Relaxed point defects in ScMoGe (I4/mmm)

Each is one defect in a periodic cell, named by the atoms that it adds and removes. Nearby atoms may have rearranged, and its site needn't be the most stable one. Unless it was free, the lattice is the bulk crystal's, which may come from another functional.

One Sc vacancy (Ge18Mo18Sc17), relaxed in r2SCAN:
53
Lattice="5.7441 5.7441 7.2173 5.7441 -5.7441 7.2173 22.9763 0 14.4347" pbc="T T T"
Sc 3.836 0 4.768
Ge 5.744 -1.913 5.268
Ge 5.744 1.913 5.268
Mo 5.744 -3.808 7.203
Mo 7.662 -1.91 7.214
Mo 9.614 0 7.208
Mo 7.662 1.91 7.214
Mo 5.744 3.808 7.203
Ge 9.572 -1.916 9.152
Ge 9.572 1.916 9.152
Sc 11.488 -3.841 9.678
Sc 11.488 0 9.692
Sc 15.329 0 9.678
Sc 11.488 3.841 9.678
Sc 9.553 -1.935 11.989
Sc 13.423 -1.935 11.989
Sc 9.553 1.935 11.989
Sc 13.423 1.935 11.989
Ge 15.365 -3.877 12.506
Ge 11.488 0 12.499
Ge 15.319 0 12.485
Ge 19.145 0 12.485
Ge 15.365 3.877 12.506
Mo 17.232 -3.87 14.426
Mo 15.322 -1.918 14.432
Mo 19.142 -1.918 14.432
Mo 13.424 0 14.421
Mo 17.232 0 14.438
Mo 21.04 0 14.421
Mo 15.322 1.918 14.432
Mo 19.142 1.918 14.432
Mo 17.232 3.87 14.426
Ge 22.976 0 16.305
Ge 19.148 -3.828 16.369
Ge 15.312 0 16.376
Ge 19.152 0 16.376
Ge 19.148 3.828 16.369
Sc 21.068 -1.908 16.886
Sc 24.884 -1.908 16.886
Sc 21.068 1.908 16.886
Sc 24.884 1.908 16.886
Sc 22.976 -3.836 19.203
Sc 19.14 0 19.203
Sc 22.976 3.836 19.203
Ge 24.843 -1.867 19.724
Ge 24.843 1.867 19.724
Mo 26.802 -1.91 21.649
Mo 24.85 0 21.643
Mo 26.802 1.91 21.649
Mo 28.72 0 21.655
Ge 28.72 -1.92 23.593
Ge 28.72 1.92 23.593
Sc 30.624 0 24.112

One Mo vacancy (Ge18Mo17Sc18), relaxed in r2SCAN:
53
Lattice="5.7441 5.7441 7.2173 5.7441 -5.7441 7.2173 22.9763 0 14.4347" pbc="T T T"
Sc 3.839 0.002 4.752
Ge 5.744 -1.898 5.295
Ge 5.744 1.915 5.284
Mo 7.605 -1.945 7.217
Mo 5.744 0.011 7.217
Mo 9.512 -0.036 7.217
Mo 7.678 1.915 7.217
Mo 5.744 3.818 7.217
Ge 9.559 -1.924 9.147
Ge 9.579 1.915 9.148
Sc 11.488 -3.829 9.661
Sc 11.488 -0.017 9.657
Sc 15.327 0.002 9.683
Sc 11.488 3.846 9.657
Sc 9.583 -1.917 11.969
Sc 13.393 -1.917 11.969
Sc 9.605 1.915 12.002
Sc 13.371 1.915 12.002
Ge 15.323 -3.829 12.504
Ge 11.488 -0.017 12.513
Ge 15.303 0.01 12.505
Ge 19.162 0.01 12.505
Ge 15.303 3.82 12.505
Mo 17.232 -3.829 14.435
Mo 15.256 -1.879 14.435
Mo 19.208 -1.879 14.435
Mo 13.349 0.03 14.435
Mo 17.232 0.004 14.435
Mo 21.115 0.03 14.435
Mo 15.288 1.915 14.435
Mo 19.177 1.915 14.435
Mo 17.232 3.826 14.435
Ge 19.142 -3.829 16.365
Ge 15.303 0.01 16.365
Ge 19.162 0.01 16.365
Ge 22.976 -0.017 16.357
Ge 19.162 3.82 16.365
Sc 21.071 -1.917 16.9
Sc 24.882 -1.917 16.9
Sc 21.093 1.915 16.867
Sc 24.859 1.915 16.867
Sc 22.976 -3.829 19.208
Sc 19.138 0.002 19.187
Sc 22.976 -0.017 19.212
Sc 22.976 3.846 19.212
Ge 24.906 -1.924 19.722
Ge 24.886 1.915 19.721
Mo 26.859 -1.945 21.652
Mo 24.952 -0.036 21.652
Mo 26.786 1.915 21.652
Ge 28.72 -1.898 23.574
Ge 28.72 1.915 23.585
Sc 30.626 0.002 24.117

One Ge vacancy (Ge17Mo18Sc18), relaxed in r2SCAN:
53
Lattice="5.7441 5.7441 7.2173 5.7441 -5.7441 7.2173 22.9763 0 14.4347" pbc="T T T"
Sc 3.825 0 4.764
Ge 5.744 -1.91 5.287
Ge 5.744 1.91 5.287
Mo 7.658 -1.929 7.215
Mo 9.567 0 7.219
Mo 7.658 1.929 7.215
Ge 9.574 -1.914 9.155
Ge 9.574 1.914 9.155
Sc 11.488 -3.834 9.668
Sc 11.488 0 9.676
Sc 15.322 0 9.668
Sc 11.488 3.834 9.668
Sc 9.576 -1.913 11.979
Sc 13.401 -1.913 11.979
Sc 9.576 1.913 11.979
Sc 13.401 1.913 11.979
Ge 15.322 -3.834 12.486
Ge 11.488 0 12.499
Ge 15.322 0 12.504
Ge 19.142 0 12.504
Ge 15.322 3.834 12.486
Mo 17.232 -3.823 14.436
Mo 15.303 -1.914 14.432
Mo 19.161 -1.914 14.432
Mo 13.37 0 14.444
Mo 17.232 0 14.436
Mo 21.094 0 14.444
Mo 15.303 1.914 14.432
Mo 19.161 1.914 14.432
Mo 17.232 3.823 14.436
Ge 19.147 -3.83 16.373
Ge 15.287 0 16.371
Ge 19.177 0 16.371
Ge 19.147 3.83 16.373
Sc 21.058 -1.918 16.863
Sc 24.894 -1.918 16.863
Sc 21.058 1.918 16.863
Sc 24.894 1.918 16.863
Sc 22.976 -3.825 19.198
Sc 19.152 0 19.198
Sc 22.976 3.825 19.198
Sc 22.976 0 19.292
Ge 24.887 -1.91 19.704
Ge 24.887 1.91 19.704
Mo 26.807 -1.929 21.649
Mo 26.807 1.929 21.649
Mo 28.72 -3.862 21.662
Mo 24.898 0 21.653
Mo 28.72 0 21.654
Mo 28.72 3.862 21.662
Ge 28.72 -1.945 23.588
Ge 28.72 1.945 23.588
Sc 30.63 0 24.102
